Relaxed structures: La3Ir on amorphous Al2O3

The learned potential PET-MAD made the oxide and the electrode by melting and quenching. DFT then relaxed the atoms toward forces of 0.1 eV/Å.

A periodic stack of oxide and electrode (Al58Ir10La29O87), relaxed in r2SCAN:
184
Lattice="10.5 0 0 0 10.5 0 0 0 27.855" pbc="T T T"
O 8.589 1.971 0.035
Al 1.273 2.536 0.254
O 0.54 6.26 0.308
O 4.183 9.709 0.329
O 3.075 2.099 0.435
O 8.786 5.34 0.355
O 6.155 6.23 0.444
O 8.539 7.897 0.381
Al 8.307 9.736 0.442
Al 4.362 0.887 0.509
O 1.532 9.045 0.94
O 10.333 3.436 1.047
Al 4.823 5.228 1.046
O 0.744 1.013 1.131
O 3.179 5.646 1.392
Al 7.155 7.369 1.354
Al 10.176 5.151 1.58
O 6.819 9.056 1.626
O 8.934 0.185 1.82
Al 9.037 2.019 1.779
O 5.316 0.975 1.985
O 7.561 2.933 2.405
O 5.499 4.432 2.444
Al 0.118 0.241 2.632
Al 1.752 8.839 2.678
Al 6.044 10.021 2.803
O 0.858 5.599 2.87
Al 7.345 4.675 3.001
Al 2.548 5.97 3.015
O 7.049 6.585 2.966
Al 6.075 2.168 3.059
O 9.075 4.984 3.09
O 10.496 8.934 3.138
O 2.767 7.635 3.285
O 10.03 1.776 3.383
O 1.854 10.476 3.441
O 6.824 0.74 3.866
Al 4.865 4.457 4.146
O 3.05 4.63 4.082
O 5.555 8.902 4.136
O 4.798 2.645 4.228
Al 10.291 5.413 4.275
Al 6.266 7.261 4.41
O 6.721 4.265 4.636
O 4.894 6.196 4.716
Al 10.221 8.587 4.828
Al 10.259 2.299 5.039
O 0.437 3.996 5.192
Al 1.984 10.491 5.213
Al 7.783 0.477 5.279
O 10.306 6.854 5.252
O 8.801 9.536 5.274
O 3.756 0.368 5.628
Al 2.18 4.341 5.632
O 8.53 2.094 5.651
O 1.236 8.938 5.731
O 0.931 1.27 5.834
Al 4.989 9.551 5.756
Al 4.353 2.076 5.857
O 7.089 7.319 6.003
Al 7.252 3.346 6.067
O 2.36 6.031 6.255
Al 4.074 6.589 6.274
O 6.587 10.123 6.366
O 3.11 3.147 6.49
O 4.204 8.284 6.626
O 5.917 2.334 6.659
Al 0.988 7.261 6.809
Al 7.962 8.771 6.84
O 7.79 4.561 7.152
O 5.144 5.692 7.338
Al 6.887 6.072 7.336
La 1.348 1.69 8.361
La 6.593 0.963 8.653
O 7.424 6.503 8.935
La 3.339 8.612 9.133
La 4.466 4.29 9.207
La 8.554 4.426 9.549
La 9.745 8.386 9.453
Ir 1.463 10.436 10.308
La 1.355 5.529 10.605
Ir 6.451 2.915 10.779
La 6.589 7.43 10.943
Ir 3.816 6.756 11.24
La 4.523 0.745 11.515
La 8.511 0.883 11.584
Ir 9.771 6.727 12.008
La 1.284 2.076 12.117
La 1.432 8.697 12.372
La 4.606 4.435 12.741
Ir 6.577 9.648 12.948
La 8.834 4.416 13.168
La 4.5 7.984 14.136
La 8.632 8.256 14.33
La 6.495 1.329 14.489
La 1.005 5.696 14.857
Ir 3.812 5.495 15.432
La 9.816 1.871 15.784
La 3.114 2.6 15.808
La 6.485 4.75 16.09
La 1.535 9.42 16.479
Ir 9.223 4.527 16.623
Ir 5.547 1.928 17.033
Ir 9.316 9.677 17.1
La 6.617 9.684 17.53
Ir 1.277 1.306 17.844
La 3.629 6.481 18.045
La 9.202 6.919 17.997
La 0.666 3.786 18.717
La 7.483 2.534 18.937
La 3.895 1.343 19.209
La 10.113 10.339 19.879
O 4.779 5.351 20.052
O 2.009 5.933 20.051
O 9.746 7.248 20.421
O 5.474 2.626 20.465
O 7.809 4.367 20.617
Al 6.33 5.216 20.888
Al 3.397 5.547 21.092
Al 0.642 6.421 21.102
O 6.791 6.979 21.072
Al 6.98 0.013 21.163
Al 9.227 3.582 21.441
Al 8.433 7.638 21.546
O 8.276 9.37 21.54
O 0.05 4.837 21.777
O 5.401 9.583 22.045
Al 5.766 2.653 22.136
O 3.969 6.954 22.07
Al 5.508 7.812 22.051
O 7.032 1.38 22.453
O 2.65 4.837 22.535
O 1.191 7.308 22.515
O 5.854 4.443 22.572
O 8.941 3.224 23.134
O 4.587 1.794 23.206
Al 1.032 4.443 23.235
O 8.911 7.056 23.16
Al 4.421 10.43 23.242
Al 2.682 6.547 23.433
O 6.238 7.238 23.545
O 2.683 0.24 23.731
Al 2.773 2.075 23.737
Al 8.104 1.891 23.796
Al 5.674 5.588 23.925
O 1.184 2.829 23.968
Al 10.496 7.157 24.037
O 1.147 5.805 24.401
O 3.022 8.104 24.416
O 0.237 8.95 24.475
O 4.085 5.832 24.622
Al 7.787 7.184 24.594
O 9.395 0.978 24.674
Al 1.924 9.447 24.687
O 5.175 10.401 24.867
O 7.798 8.985 24.995
O 6.891 2.017 25.113
Al 5.153 1.666 25.159
Al 0.008 2.338 25.264
O 3.609 2.574 25.275
O 6.871 5.654 25.265
Al 9.363 9.787 25.287
O 9.36 6.945 25.61
Al 4.065 7.286 25.614
O 9.733 3.697 25.929
Al 6.304 9.45 25.883
O 5.509 7.969 26.187
O 2.016 9.722 26.415
O 0.894 1.592 26.596
Al 6.359 5.143 26.848
Al 3.595 3.18 26.938
O 5.219 1.779 27.033
Al 7.07 1.848 26.965
O 2.989 7.134 27.027
O 9.715 9.837 27.029
O 7.087 10.467 27.125
O 7.129 3.665 27.17
O 2.041 4.06 27.27
O 4.675 4.559 27.26
Al 9.529 6.74 27.328
Al 8.912 3.699 27.416
Al 0.785 10.48 27.522
Al 2.15 5.739 27.741
Al 2.847 8.798 27.683

A periodic stack of oxide and electrode (Al58Ir10La29O87), relaxed in r2SCAN:
184
Lattice="10.5 0 0 0 10.5 0 0 0 27.6088" pbc="T T T"
O 6.789 2.696 0.196
O 1.942 1.449 0.265
Al 7.982 1.473 0.55
O 6.62 7.632 0.686
Al 1.934 7.659 1.051
O 1.932 9.461 1.092
O 0.03 3.042 1.23
O 4.753 3.581 1.196
Al 6.542 4.3 1.183
O 3.852 7.772 1.214
Al 0.118 9.558 1.171
Al 1.114 4.505 1.462
Al 2.067 0.617 1.772
O 0.067 7.926 1.759
O 1.937 6.168 1.976
O 8.446 1.576 2.183
O 10.037 5.11 2.239
O 5.973 5.647 2.346
O 0.386 0.363 2.401
Al 9.261 3.452 2.39
Al 6.858 7.154 2.441
Al 3.801 3.171 2.632
O 7.572 3.949 2.591
O 2.256 3.917 2.718
O 3.345 1.365 2.866
Al 10.098 6.702 2.92
Al 4.101 7.872 2.963
O 5.812 8.323 3.289
Al 9.567 1.043 3.402
O 8.387 7.118 3.381
Al 2.227 5.473 3.702
Al 6.391 4.483 3.895
O 3.361 9.24 3.898
O 9.763 2.759 3.982
O 4.697 3.726 4.084
O 3.699 6.519 4.078
O 0.798 6.463 4.242
Al 3.875 0.443 4.291
O 9.05 10.399 4.523
O 5.645 0.365 4.731
O 6.446 6.029 4.938
Al 6.036 9.123 4.864
O 7.148 3.208 5.051
O 2.203 4.355 5.187
Al 8.136 6.801 5.234
Al 8.893 3.543 5.326
O 8.954 5.258 5.498
Al 4.819 6.443 5.511
Al 3.077 8.93 5.73
Al 6.332 1.803 5.752
O 7.399 8.573 5.779
O 3.089 0.221 5.897
Al 3.765 3.744 5.877
O 9.635 7.74 5.914
O 4.772 8.237 5.905
Al 9.046 9.42 5.911
Al 0.605 6.799 5.952
O 4.738 2.296 6.354
O 1.949 7.861 6.446
Al 1.105 3.827 6.508
O 9.99 2.942 6.64
O 4.382 5.216 6.651
O 7.435 1.395 7.025
O 2.45 2.865 7.173
O 0.741 5.465 7.153
O 9.597 10.321 7.297
Al 3.512 1.299 7.394
Al 9.143 1.543 7.691
La 6.289 8.703 8.38
La 9.312 5.176 8.766
La 2.22 6.981 8.86
La 5.294 5.017 9.113
La 6.399 1.799 9.359
La 10.071 9.567 9.565
La 2.019 2.897 9.885
Ir 4.723 7.515 10.281
Ir 10.406 6.898 10.64
Ir 7.245 10.115 10.78
La 3.988 10.373 10.841
Ir 4.371 3.343 11.265
La 9.293 1.796 11.434
La 7.512 7.434 11.601
Ir 1.373 0.667 11.684
La 3.551 5.989 12.234
La 10.117 5.086 12.842
La 1.154 8.564 12.753
La 6.342 3.839 13.318
La 2.782 2.641 13.567
La 6.728 0.15 13.785
Ir 8.596 2.543 14.083
La 0.127 0.763 14.992
La 5.846 6.632 15.616
Ir 1.166 8.351 15.664
La 2.263 5.693 16.028
La 8.866 8.104 16.014
La 9.41 4.16 16.1
La 3.482 10.116 16.248
Ir 1.873 2.678 16.318
Ir 6.366 9.456 16.331
La 4.458 2.93 17.379
La 7.615 1.083 17.932
Ir 4.768 5.757 17.92
La 1.055 8.56 18.385
La 0.823 1.985 18.775
La 7.478 4.772 18.785
La 5.753 8.457 18.936
La 2.899 5.722 19.84
Al 3.344 10.417 19.836
O 6.943 0.295 20.242
O 1.628 10.479 20.376
O 4.137 1.551 20.504
O 7.688 8.268 20.54
O 1.811 3.028 20.814
O 9.55 0.97 21.005
Al 8.632 2.601 20.986
Al 8.287 9.907 21.104
Al 5.563 0.738 21.249
O 4.421 4.339 21.16
O 4.559 9.733 21.183
Al 3.478 2.865 21.448
O 9.576 4.144 21.513
Al 0.404 10.464 21.588
O 5.397 7.082 21.738
Al 7.244 7.129 21.74
Al 0.756 3.931 21.917
O 9.841 9.107 21.944
O 7.181 5.32 21.967
Al 5.41 5.34 22.146
O 1.949 5.163 22.31
Al 4.298 8.401 22.302
O 5.778 1.546 22.78
O 8.143 2.622 22.827
O 7.746 10.164 22.801
Al 8.341 4.397 23.063
O 1.023 0.229 23.243
O 3.55 2.966 23.254
O 7.84 7.566 23.312
O 2.912 8.601 23.444
O 0.57 3.035 23.468
Al 3.052 4.664 23.58
Al 8.982 8.973 23.585
Al 7.469 1.188 23.675
O 4.681 5.397 23.776
O 5.289 8.821 23.793
Al 0.27 1.484 24.242
O 9.561 5.132 24.159
Al 1.463 9.259 24.155
Al 4.841 2.039 24.258
O 9.195 0.768 24.643
Al 6.708 8.157 24.552
O 10.497 8.392 24.557
O 7.219 4.561 24.71
O 3.819 0.706 24.811
Al 0.44 4.241 24.768
Al 3.919 9.401 24.835
O 2.027 5.014 24.977
O 6.375 1.17 25.13
O 8.005 9.102 25.262
Al 5.589 5.144 25.351
O 1.255 1.795 25.646
O 4.876 3.437 25.678
O 6.366 6.886 25.735
O 2.267 9.62 25.707
Al 8.627 4.843 25.81
O 9.989 3.726 26.172
Al 2.671 0.834 26.31
Al 10.462 7.764 26.252
O 4.96 9.066 26.346
Al 8.823 10.393 26.256
O 9.158 6.577 26.421
Al 5.811 0.158 26.502
Al 2.496 5.582 26.602
O 4.224 6.061 26.606
O 1.498 7.088 26.959
Al 7.559 6.826 27.069
O 9.969 9.239 27.138
O 4.45 1.079 27.219
O 9.485 1.275 27.241
Al 0.433 2.437 27.222
Al 5.077 2.703 27.295
O 7.319 0.02 27.389
O 7.355 5.101 27.371
Al 4.937 7.567 27.391
O 1.822 4.277 27.489

A periodic stack of oxide and electrode (Al58Ir10La29O87), relaxed in r2SCAN:
184
Lattice="10.5 0 0 0 10.5 0 0 0 28.2713" pbc="T T T"
O 2.058 8.744 0.017
O 8.424 7.814 0.305
O 6.389 9.987 0.374
O 0.837 0.637 0.467
O 5.804 6.895 0.719
O 8.439 1.576 0.79
Al 6.563 5.343 0.942
Al 6.767 8.318 0.958
Al 9.516 6.63 1.136
Al 2.48 0.721 1.235
Al 3.548 5.601 1.426
Al 10.028 1.296 1.527
O 5.039 4.457 1.51
Al 1.969 8.224 1.674
Al 7.299 0.421 1.806
O 3.143 2.135 2.039
O 8.037 5.838 1.978
O 0.516 7.204 2.014
O 6.068 1.603 2.244
Al 4.834 2.794 2.383
O 3.28 7.192 2.425
O 2.18 9.864 2.425
O 2.307 4.741 2.461
O 7.066 9.062 2.55
O 9.084 0.224 2.628
O 0.376 2.424 2.619
Al 1.142 5.884 3.175
Al 2.279 2.996 3.369
O 10.123 5.068 3.38
Al 8.438 5.467 3.645
O 4.149 3.392 3.934
Al 10.076 3.269 4.023
Al 3.624 7.351 4.225
Al 7.074 8.446 4.186
Al 2.035 10.169 4.169
Al 9.366 0.133 4.325
O 8.282 3.873 4.438
O 5.513 7.691 4.542
O 2.553 1.289 4.551
O 1.696 6.816 4.572
O 8.106 6.932 4.618
O 1.236 3.668 4.731
O 0.386 9.758 4.835
O 3.196 9.014 4.864
O 9.779 1.714 4.996
O 7.816 9.972 5.042
Al 4.436 4.257 5.417
O 3.964 5.969 5.382
O 5.435 1.347 5.782
Al 3.722 1.516 5.888
O 6.036 4.729 6.03
Al 7.602 3.838 6.119
Al 5.491 6.714 6.094
Al 6.909 0.593 6.249
Al 1.178 6.811 6.263
Al 1.615 3.785 6.441
Al 8.474 6.679 6.415
O 3.344 3.232 6.464
O 10.008 7.554 6.517
Al 3.362 9.129 6.64
Al 0.184 9.213 6.555
O 7.905 2.121 6.729
Al 9.688 1.726 6.786
O 8.683 5.009 6.904
O 6.949 7.275 7.033
O 1.754 8.402 7.032
O 3.283 0.304 7.146
O 1.373 5.359 7.144
O 4.596 7.997 7.139
O 0.478 2.778 7.332
O 9.961 0.066 7.36
O 6.71 10.044 7.651
Al 6.072 8.408 8.247
La 5.17 0.745 9.194
La 10.087 4.669 9.198
La 1.642 1.568 9.316
La 8.871 10.178 9.746
La 2.325 8.199 9.822
La 3.953 5.053 9.964
Ir 5.177 8.591 10.602
Ir 9.855 2.257 10.84
Ir 3.997 2.556 11.014
La 7.131 6.703 11.074
Ir 1.52 6.046 11.344
Ir 0.83 10.248 11.28
La 7.125 2.709 11.416
La 1.737 3.583 12.399
La 3.336 0.262 12.534
La 0.021 8.162 12.849
La 6.664 9.685 12.812
La 9.164 4.883 13.087
La 3.748 6.952 13.074
La 9.853 1.177 13.645
Ir 7.222 1.684 14.397
La 5.37 3.663 14.398
La 7.799 7.047 15.552
La 2.044 2.793 15.982
La 4.981 0.033 16.088
La 0.602 5.997 16.134
La 8.436 3.28 16.599
La 8.131 10.294 16.676
La 1.323 9.654 16.817
Ir 6.39 5.091 17.027
La 4.064 6.499 16.951
Ir 3.177 1.14 17.914
Ir 9.701 8.223 17.936
Ir 2.031 4.618 18.045
La 5.037 3.288 18.923
La 7.657 6.732 19.194
La 1.037 2.176 19.524
Al 9.751 9.879 19.719
O 9.246 1.097 19.938
La 0.992 6.626 19.874
La 4.086 9.778 19.898
O 6.738 2.764 20.657
Al 8.275 2.003 21.065
O 2.272 8.518 21.203
O 9.469 6.594 21.338
O 10.069 9.301 21.45
O 7.061 5.749 21.497
O 2.897 5.792 21.471
O 4.951 7.848 21.509
O 5.268 0.432 21.593
O 4.268 2.991 21.745
O 9.23 3.367 21.778
Al 1.245 9.916 21.753
Al 2.996 1.616 21.903
Al 3.334 7.391 22.028
Al 5.868 2.102 22.062
O 1.809 3.16 22.096
Al 8.694 5.186 22.194
Al 3.195 4.315 22.306
Al 6.343 7.136 22.295
O 7.577 1.041 22.375
Al 9.339 8.023 22.403
O 7.557 8.51 22.383
Al 6.612 10.085 22.511
Al 0.21 3.323 22.847
O 10.408 4.973 23.198
O 1.169 9.758 23.57
O 3.173 1.091 23.709
O 2.948 7.402 23.751
O 5.686 2.356 23.882
O 8.166 5.791 23.86
O 3.812 4.732 23.955
O 5.743 7.092 23.982
O 10.277 7.569 23.951
O 5.67 9.946 23.98
O 0.423 2.252 24.263
Al 1.556 0.76 24.4
Al 1.444 8.157 24.53
Al 9.861 5.909 24.594
Al 4.755 0.951 24.677
Al 4.21 6.38 24.683
Al 4.985 3.67 24.89
Al 7.028 6.355 25.151
Al 5.505 8.818 25.381
O 5.76 5.121 25.536
O 4.06 2.433 25.772
O 10.486 4.696 25.805
O 7.066 8.127 25.924
O 2.019 9.135 25.908
Al 0.303 2.865 25.989
O 1.621 6.659 25.961
O 4.297 7.584 26.049
O 1.401 1.12 26.202
O 8.671 6.331 26.191
O 4.909 10.332 26.157
O 9.227 2.93 26.841
Al 8.63 8.116 26.814
O 9.91 9.255 26.765
Al 2.809 2.103 26.92
Al 2.73 7.712 26.938
O 1.725 3.506 27.053
Al 9.111 4.787 27.101
Al 1.35 5.324 27.159
Al 0.969 9.921 27.189
O 6.282 1.967 27.303
Al 5.348 0.584 27.677
Al 7.763 2.591 27.808
O 3.566 0.972 28.101
O 7.589 4.404 28.063
O 10.298 5.535 28.228
O 2.743 6.068 28.154

A periodic stack of oxide and electrode (Al58Ir10La29O87), relaxed in r2SCAN:
184
Lattice="10.5 0 0 0 10.5 0 0 0 27.2355" pbc="T T T"
O 7.943 2.808 0.163
O 8.271 0.141 0.282
Al 7.738 6.66 0.522
Al 4.978 4.665 0.63
O 3.243 4.92 0.776
O 6.003 6.067 0.791
O 4.674 0.435 0.912
O 3.94 8.199 0.952
Al 2.284 7.301 1.072
O 0.778 6.127 1.161
Al 3.048 9.883 1.232
O 5.326 3 1.282
Al 0.79 1.757 1.426
O 7.101 8.226 1.448
O 1.34 3.407 1.502
Al 7.035 2.901 1.801
Al 5.432 7.667 1.875
O 1.657 8.846 1.86
Al 8.595 0.353 1.986
O 2.25 0.907 2.011
O 8.62 6.452 2.099
O 7.07 1.177 2.428
O 9.878 1.529 2.446
Al 2.194 4.791 2.435
O 9.434 9.431 2.438
Al 5.462 0.404 2.53
Al 10.234 6.023 2.599
O 2.839 6.453 2.679
Al 8.356 8.112 2.751
O 7.21 4.178 2.915
O 5.305 9.209 2.988
Al 2.881 1.971 3.318
O 3.314 3.704 3.352
O 5.464 6.697 3.539
Al 0.784 8.831 3.456
O 0.711 4.932 3.601
O 4.433 1.233 3.722
O 10.139 7.432 3.73
Al 10.315 1.177 4.144
Al 6.716 5.337 4.128
O 1.411 1.943 4.323
Al 3.485 6.985 4.267
O 7.669 8.296 4.381
O 2.201 8.276 4.459
Al 5.882 8.631 4.607
O 0.327 10.061 4.639
O 8.745 0.888 4.897
Al 3.963 4.099 4.994
Al 9.1 7.272 5.225
O 5.663 4.423 5.274
O 2.889 5.51 5.278
O 7.983 5.908 5.253
Al 1.095 5.03 5.35
O 5.963 10.246 5.377
O 4.411 8.043 5.496
Al 4.641 1.095 5.556
O 3.537 2.63 5.839
Al 7.319 0.767 5.94
Al 2.892 8.999 5.936
O 3.097 0.254 6.029
Al 1.904 1.837 6.1
O 0.07 6.233 6.136
Al 9.729 10.262 6.171
O 6.069 1.952 6.289
O 1.016 3.582 6.405
O 9.635 8.476 6.467
O 0.277 1.183 6.701
O 8.432 3.278 6.678
Al 6.608 3.581 6.74
O 8.27 0.081 7.233
O 1.97 8.41 7.292
Al 10.014 2.76 7.381
Al 0.43 7.545 7.424
La 8.584 5.544 7.904
La 1.954 4.633 8.775
La 5.179 6.135 8.925
La 7.835 9.359 9.185
Ir 10.221 3.625 9.717
La 2.199 8.613 9.807
La 4.446 1.419 10.276
La 7.64 3.067 10.266
La 0.438 0.976 10.509
Ir 7.29 6.549 10.5
Ir 3.245 6.387 11.036
La 9.939 6.393 11.092
Ir 7.043 0.57 11.648
La 5.466 8.696 11.882
Ir 2.538 0.659 12.175
La 1.884 3.843 12.357
La 5.605 5.095 12.404
La 9.09 9.427 12.722
La 8.698 2.873 13.41
La 2.314 7.639 13.443
La 4.556 1.165 13.907
La 9.011 6 14.788
La 1.121 0.915 14.882
Ir 1.048 4.778 14.993
La 7.51 0.603 15.26
La 5.994 7.76 15.494
La 3.775 4.892 15.628
Ir 3.479 9.432 15.625
Ir 8.87 8.698 15.887
Ir 9.554 2.602 16.303
La 0.981 7.676 16.488
La 4.008 0.881 17.565
La 7.422 3.519 17.698
La 0.616 4.285 17.785
Ir 6.339 9.586 17.84
La 9.538 0.063 18.076
La 3.791 7.921 18.097
La 7.97 7.187 18.599
O 8.601 4.864 19.414
Al 0.562 7.758 19.542
O 0.414 0.626 20.197
O 3.444 0.656 20.165
Al 1.898 10.163 20.395
O 9.53 8.026 20.456
La 6.299 10.021 20.483
O 2.02 8.307 20.639
O 8.163 1.648 20.652
O 0.036 3.396 20.919
O 6.872 7.61 20.873
Al 9.224 4.702 21.005
Al 9.883 1.685 21.083
O 5.465 2.879 21.153
Al 3.921 1.911 21.272
O 1.201 5.837 21.526
O 3.04 3.424 21.613
Al 7.143 2.609 21.715
Al 1.439 4.106 21.759
O 3.963 6.115 21.759
Al 2.473 7.064 21.828
Al 8.38 7.897 21.84
Al 4.639 4.403 22.019
O 4.651 8.639 22.043
Al 5.601 7.078 22.055
O 8.192 3.904 22.217
O 6.132 5.342 22.289
O 9.167 6.149 22.296
O 2.03 10.324 22.306
O 8.091 9.552 22.38
O 4.355 0.948 22.758
O 9.889 1.092 22.802
Al 3.664 9.797 22.878
O 6.944 1.599 23.211
Al 7.671 5.41 23.191
Al 0.353 6.133 23.3
Al 8.308 0.415 23.402
O 0.749 4.313 23.375
O 7.12 7.259 23.427
Al 0.89 0.448 23.493
O 1.731 7.394 23.451
O 4.848 3.569 23.688
Al 5.312 1.855 23.942
O 1.401 1.831 24.536
O 3.522 9.192 24.525
Al 0.505 3.349 24.786
O 7.282 4.678 24.824
Al 5.458 4.721 24.91
O 10.165 6.36 24.853
O 0.953 9.89 24.902
O 5.133 6.399 25.046
Al 1.919 8.355 24.998
O 8.424 0.205 25.148
Al 6.439 7.525 25.064
O 9.389 2.892 25.345
O 4.979 1.15 25.537
O 5.993 9.194 25.679
Al 4.413 9.941 25.899
Al 1.666 0.814 26.03
O 1.067 4.415 26.094
Al 8.343 4.093 26.156
O 7.827 7.718 26.238
O 5.013 3.801 26.308
Al 7.665 9.506 26.32
Al 8.975 1.452 26.447
Al 0.254 6.064 26.485
O 1.684 7.355 26.47
O 2.786 10.104 26.709
O 2.819 2.209 26.783
O 8.972 5.468 27.016
O 0.238 1.26 27.054
Al 4.61 2.065 27.082
Al 2.192 3.771 27.219

A periodic stack of oxide and electrode (Al58Ir10La29O87), relaxed in r2SCAN:
184
Lattice="10.5 0 0 0 10.5 0 0 0 27.2748" pbc="T T T"
Al 6.808 3.515 -0.002
O 9.995 9.782 0.104
O 7.486 7.996 0.349
Al 9.817 2.928 0.551
O 1.842 5.501 0.629
Al 0.202 5.939 0.826
O 6.871 5.242 0.886
O 1.125 2.824 1.149
O 4.234 1.347 1.304
O 4.087 4.193 1.314
O 9.024 1.528 1.466
O 9.78 4.533 1.48
O 2.39 9.163 1.482
O 6.531 2.724 1.565
Al 4.9 10.068 1.611
O 6.676 10.352 1.765
Al 9.889 10.462 1.75
Al 2.752 5.115 2.039
Al 7.213 8.614 2.022
Al 4.846 2.774 2.143
O 0.215 7.247 2.084
O 5.426 8.254 2.115
Al 7.419 1.364 2.233
O 0.839 0.644 2.369
Al 6.917 5.491 2.639
Al 1.758 7.938 2.557
O 8.944 9.188 2.574
O 3.006 6.737 2.76
Al 1.294 2.452 2.874
O 7.726 7.059 2.9
Al 2.367 10.458 2.97
Al 9.515 4.305 3.221
O 4.128 10.205 3.236
Al 4.621 7.239 3.302
O 2.068 4.217 3.416
O 7.796 4.173 3.433
Al 9.396 7.493 3.356
O 5.396 5.666 3.518
O 2.469 1.562 3.839
O 10.324 2.861 3.787
O 5.264 3.021 3.843
O 1.562 9.1 3.906
O 7.466 1.411 3.996
O 9.819 5.787 3.996
Al 7.136 3.061 4.678
O 4.394 8.129 4.796
Al 4.794 4.382 4.916
Al 4.717 9.866 4.857
O 9.73 0.257 5.067
O 9.931 7.929 5.051
Al 2.217 4.68 5.212
Al 10.063 2.004 5.344
Al 0.394 9.386 5.255
O 3.641 5.729 5.44
O 6.365 9.864 5.376
Al 7.853 0.293 5.514
Al 2.733 1.76 5.566
O 3.367 3.382 5.718
Al 10.01 6.203 5.697
O 6.326 4.241 5.807
O 3.571 0.229 5.948
O 8.546 2.732 5.864
O 1.087 2.075 6.222
O 0.905 5.262 6.151
Al 4.277 7.148 6.257
O 8.678 5.986 6.767
O 5.898 6.837 6.817
O 1.192 9.515 6.781
Al 6.992 5.461 7.007
O 3.647 8.231 7.472
Al 2.836 9.875 7.472
La 6.387 8.957 7.975
La 7.715 2.545 8.222
La 1.303 3.146 8.492
La 10.088 10.183 8.576
La 9.208 5.971 9.246
La 5.662 4.649 9.819
La 3.075 7.828 9.987
Ir 9.711 2.434 10.175
Ir 8.405 8.729 10.171
La 4.113 1.048 10.377
Ir 8.134 4.433 11.243
La 7.792 0.836 11.508
La 1.111 0.553 11.66
La 2.473 4.55 11.719
La 6.396 7.585 11.729
Ir 3.894 9.429 12.148
La 9.88 7.323 12.342
La 6.208 3.947 13.187
La 9.955 3.4 13.743
Ir 1.16 5.685 13.88
Ir 8.115 5.599 14.144
La 2.794 7.934 14.182
La 4.788 0.624 14.256
La 9.243 10.487 15.228
La 3.017 4.143 15.444
La 6.286 7.418 15.407
La 9.971 6.759 16.031
Ir 4.634 2.147 16.623
La 7.514 3.294 16.552
Ir 10.07 1.784 16.966
Ir 5.13 5.271 17.122
La 2.224 0.766 17.211
Ir 8.165 8.59 17.247
La 6.143 10.495 17.999
La 3.178 7.083 18.36
La 7.204 6.203 18.749
La 0.129 3.786 18.863
La 9.936 9.647 19.076
La 4.289 3.531 19.211
O 2.215 4.95 19.523
Al 7.436 3.062 19.738
O 6.328 4.331 20.52
O 3.868 7.488 20.547
Al 5.187 8.719 20.585
Al 1.601 1.741 20.836
O 6.854 9.678 20.848
O 6.441 7.085 21.035
O 8.048 2.015 21.099
O 9.403 8.128 21.097
O 0.199 2.899 21.187
Al 2.272 5.37 21.198
O 1.6 6.986 21.423
Al 7.725 8.261 21.5
O 0.39 0.446 21.552
Al 5.674 5.531 21.598
O 3.966 5.064 21.718
O 9.799 5.386 21.738
Al 7.009 0.719 21.751
Al 9.546 1.611 22.023
Al 10.424 6.971 21.966
Al 3.135 7.876 22.138
O 5.513 1.179 22.446
O 4.636 9.008 22.357
O 2.506 1.462 22.547
O 8.483 0.214 22.711
Al 10.489 4.127 22.731
O 1.743 4.506 22.728
Al 1.408 0.142 22.96
O 2.091 9.055 22.951
O 7.585 8.139 23.238
Al 4.107 1.72 23.286
O 6.116 5.493 23.36
O 9.935 2.558 23.494
O 3.286 6.772 23.548
Al 3.273 4.906 23.555
O 4.414 3.41 23.735
O 0.108 7.218 23.786
Al 5.066 9.662 23.972
Al 6.538 7.062 24.142
Al 8.296 9.67 24.155
Al 5.999 3.961 24.339
O 7.372 2.846 24.359
Al 1.238 8.438 24.377
O 9.684 4.817 24.503
O 0.579 10.156 24.475
O 6.636 10.232 24.539
O 4.142 0.58 24.705
O 5.184 8.014 24.775
Al 9.147 3.182 24.985
Al 9.374 6.512 25.012
Al 7.14 1.27 25.217
O 9.045 8.485 25.228
O 3.185 5.216 25.328
Al 3.738 6.99 25.346
O 8.78 0.671 25.366
O 7.487 6.39 25.467
O 2.368 8.219 25.776
Al 10.451 0.427 25.967
O 5.704 4.235 26.066
O 0.136 2.305 26.207
O 3.379 2.723 26.446
O 6.122 1.756 26.511
Al 4.444 1.197 26.58
O 1.753 0.445 26.682
O 8.473 3.351 26.699
Al 4.028 4.561 26.731
O 4.716 6.468 26.828
O 9.927 6.747 26.76
Al 1.81 2.193 26.941
Al 9.07 8.332 26.936
Al 6.504 6.552 27.007
Al 2.66 9.467 27.04
O 4.357 9.923 27.126
